Relaxed structures: Fm-3m SrCl2(111) on R-3m Sb2Te3(0001)

3 cells of SrCl2(111) on 4 of Sb2Te3(0001), with [11-2] along [1-210]; the film is strained by +0.4% and +0.4% in the plane and −0.4% along its normal. The learned potential PET-MAD placed the film on the substrate, for up to three pairs of terminations. DFT then relaxed up to 6 Å on each side of the interface, with the rest of the substrate held and the rest of the film rigid, and the same atoms of each slab alone.

The interface (30 Cl, 24 Sb, 15 Sr and 36 Te atoms), relaxed in r2SCAN+rVV10:
105
Lattice="8.5641 0 0 -4.2821 7.4168 0 0 0 64" pbc="T T F"
Te 0.005 0 7.272
Te 4.287 0 7.272
Te -2.136 3.709 7.272
Te 2.146 3.709 7.272
Sb 2.145 1.239 8.963
Sb 6.427 1.239 8.963
Sb 0.004 4.948 8.963
Sb 4.286 4.948 8.963
Te 0.002 2.474 10.935
Te 4.284 2.474 10.935
Te -2.139 6.183 10.935
Te 2.143 6.183 10.935
Sb 0 0 12.903
Sb 4.282 0 12.903
Sb -2.141 3.708 12.903
Sb 2.141 3.708 12.903
Te 2.141 1.236 14.604
Te 6.423 1.236 14.604
Te 0 4.944 14.604
Te 4.282 4.944 14.604
Te 0 2.472 17.633
Te 4.282 2.472 17.633
Te -2.141 6.181 17.633
Te 2.141 6.181 17.633
Sb 0 0 19.334
Sb 4.282 0 19.334
Sb -2.141 3.708 19.334
Sb 2.141 3.708 19.334
Te 2.141 1.236 21.308
Te 6.423 1.236 21.308
Te 0 4.944 21.308
Te 4.282 4.944 21.308
Sb 0 2.472 23.282
Sb 4.282 2.472 23.282
Sb -2.141 6.181 23.282
Sb 2.141 6.181 23.282
Te 0 0 24.983
Te 4.282 0 24.983
Te -2.141 3.708 24.983
Te 2.141 3.708 24.983
Te 2.141 1.236 28.012
Te 6.423 1.236 28.012
Te 0 4.944 28.012
Te 4.282 4.944 28.012
Sb 0 2.472 29.713
Sb 4.282 2.472 29.713
Sb -2.141 6.181 29.713
Sb 2.141 6.181 29.713
Te 8.547 0.02 31.697
Te 2.154 3.713 31.686
Te 6.418 3.711 31.698
Te -0.021 7.403 31.692
Sb 2.146 1.233 33.66
Sb 6.449 1.223 33.688
Sb 4.274 4.923 33.679
Sb -0.004 4.958 33.662
Te -2.103 6.191 35.346
Te -0.042 2.436 35.366
Te 4.246 2.514 35.377
Te 2.136 6.184 35.388
Cl 5.275 1.046 38.619
Cl 1.002 3.587 38.639
Cl -3.358 6.017 38.677
Sr -0.459 1.08 39.68
Sr 3.827 3.544 39.675
Sr -0.449 6.024 39.684
Cl 2.404 1.078 40.649
Cl -1.877 3.545 40.649
Cl 2.391 6.027 40.684
Cl -0.449 1.082 42.657
Cl 3.832 3.545 42.654
Cl -0.463 6.021 42.659
Sr 2.401 1.077 43.643
Sr -1.881 3.549 43.643
Sr 2.401 6.022 43.643
Cl 5.255 1.077 44.637
Cl 0.973 3.549 44.637
Cl -3.309 6.021 44.637
Cl 2.402 1.077 46.655
Cl -1.88 3.549 46.655
Cl 2.402 6.021 46.655
Sr 5.256 1.077 47.648
Sr 0.974 3.549 47.648
Sr -3.308 6.022 47.648
Cl -0.455 1.077 48.642
Cl 3.827 3.549 48.642
Cl -0.455 6.021 48.642
Cl 5.256 1.077 50.66
Cl 0.974 3.549 50.66
Cl -3.308 6.021 50.66
Sr -0.454 1.077 51.654
Sr 3.829 3.549 51.654
Sr -0.454 6.022 51.654
Cl 2.399 1.076 52.642
Cl -1.883 3.548 52.642
Cl 2.399 6.021 52.642
Cl -0.453 1.078 54.642
Cl 3.829 3.55 54.642
Cl -0.453 6.023 54.642
Sr 2.399 1.075 55.628
Sr -1.883 3.547 55.628
Sr 2.399 6.019 55.628
Cl 5.258 1.079 56.718
Cl 0.976 3.551 56.718
Cl -3.306 6.024 56.718

The strained slab of Fm-3m SrCl2(111) alone (30 Cl and 15 Sr atoms), relaxed in r2SCAN+rVV10:
45
Lattice="8.5641 0 0 -4.2821 7.4168 0 0 0 32" pbc="T T F"
Cl 5.258 1.078 6.932
Cl 0.976 3.55 6.932
Cl -3.306 6.022 6.932
Sr -0.453 1.077 8.02
Sr 3.829 3.549 8.02
Sr -0.453 6.022 8.02
Cl 2.401 1.076 9.006
Cl -1.881 3.548 9.006
Cl 2.401 6.02 9.006
Cl -0.451 1.076 11.005
Cl 3.831 3.548 11.005
Cl -0.451 6.021 11.005
Sr 2.404 1.076 11.993
Sr -1.879 3.548 11.993
Sr 2.404 6.021 11.993
Cl 5.257 1.076 12.986
Cl 0.975 3.548 12.986
Cl -3.307 6.02 12.986
Cl 2.404 1.076 15.005
Cl -1.878 3.548 15.005
Cl 2.404 6.021 15.005
Sr 5.258 1.076 15.998
Sr 0.976 3.548 15.998
Sr -3.306 6.021 15.998
Cl -0.452 1.076 16.992
Cl 3.83 3.548 16.992
Cl -0.452 6.02 16.992
Cl 5.259 1.076 19.01
Cl 0.977 3.548 19.01
Cl -3.305 6.021 19.01
Sr -0.451 1.076 20.003
Sr 3.831 3.548 20.003
Sr -0.451 6.021 20.003
Cl 2.401 1.075 20.991
Cl -1.881 3.547 20.991
Cl 2.402 6.02 20.991
Cl -0.451 1.077 22.992
Cl 3.831 3.55 22.992
Cl -0.451 6.022 22.992
Sr 2.402 1.074 23.978
Sr -1.88 3.546 23.978
Sr 2.402 6.018 23.978
Cl 5.261 1.078 25.068
Cl 0.979 3.55 25.068
Cl -3.303 6.022 25.068
